Relaxed surfaces of Li2OsO5 (I4mm)

Miller indices refer to the conventional cell with roughly a = 6.3 Å, c = 5.2 Å. A slab's termination, or an adsorbate's site, needn't be the most stable one. Unless it was free, the lattice is the bulk crystal's, which may come from another functional.

A (110) slab (6 Li, 15 O and 3 Os atoms), relaxed in r2SCAN+rVV10:
24
Lattice="5.1379 0 0 -2.4808 4.4993 0 0 0 27.652" pbc="T T F"
O 1.456 0.426 7.99
O -0.721 1.43 8.568
Li 3.148 0.034 8.661
O 1.588 2.938 9.092
Os 0.854 1.397 9.332
O 2.097 0.428 10.32
O 0.018 1.589 10.916
Li 3.357 1.209 11.596
Li -0.345 3.412 11.567
O 3.219 2.846 12.546
O 1.099 4.083 12.569
O 0.602 0.812 13.794
Os 2.394 3.851 13.787
O 3.218 2.833 15.019
O 1.099 4.071 15.007
Li 3.345 1.2 15.977
Li -0.348 3.396 16.006
O 0.005 1.576 16.66
O 2.086 0.414 17.251
Os 0.843 1.38 18.243
O 1.578 2.92 18.487
Li 3.137 0.017 18.91
O -0.731 1.411 19.009
O 1.446 0.404 19.581

A (110) slab (10 Li, 25 O and 5 Os atoms), relaxed in r2SCAN+rVV10 with the first 14 atoms held:
40
Lattice="5.1379 0 0 -2.4808 4.4993 0 0 0 36.5001" pbc="T T F"
O 3.041 2.738 15.052
O 0.929 3.985 15.052
Li 3.233 1.125 16.038
Li -0.576 3.374 16.038
O 1.713 0.488 17.024
O -0.399 1.736 17.024
Os 0.89 1.506 18.25
O 1.755 2.972 18.25
O 1.713 0.488 19.476
O -0.399 1.736 19.476
Li 3.233 1.125 20.462
Li -0.576 3.374 20.462
O 3.041 2.738 21.448
O 0.929 3.985 21.448
O 1.346 0.451 8.033
O 4.301 1.437 8.625
Li 3.032 0.039 8.704
O 1.471 2.948 9.162
Os 0.74 1.404 9.387
O 1.978 0.421 10.364
O -0.094 1.581 10.974
Li 3.247 1.191 11.644
Li -0.485 3.409 11.61
O 3.081 2.834 12.581
O 0.961 4.066 12.618
Os 2.24 3.797 13.845
O 0.447 0.76 13.917
O 0.447 0.76 22.584
Os 2.24 3.796 22.655
O 3.081 2.833 23.919
O 0.96 4.065 23.882
Li 3.246 1.191 24.856
Li -0.485 3.408 24.89
O -0.095 1.58 25.526
O 1.978 0.421 26.136
Os 0.739 1.402 27.113
O 1.47 2.947 27.338
Li 3.031 0.038 27.796
O 4.301 1.436 27.875
O 1.345 0.45 28.467
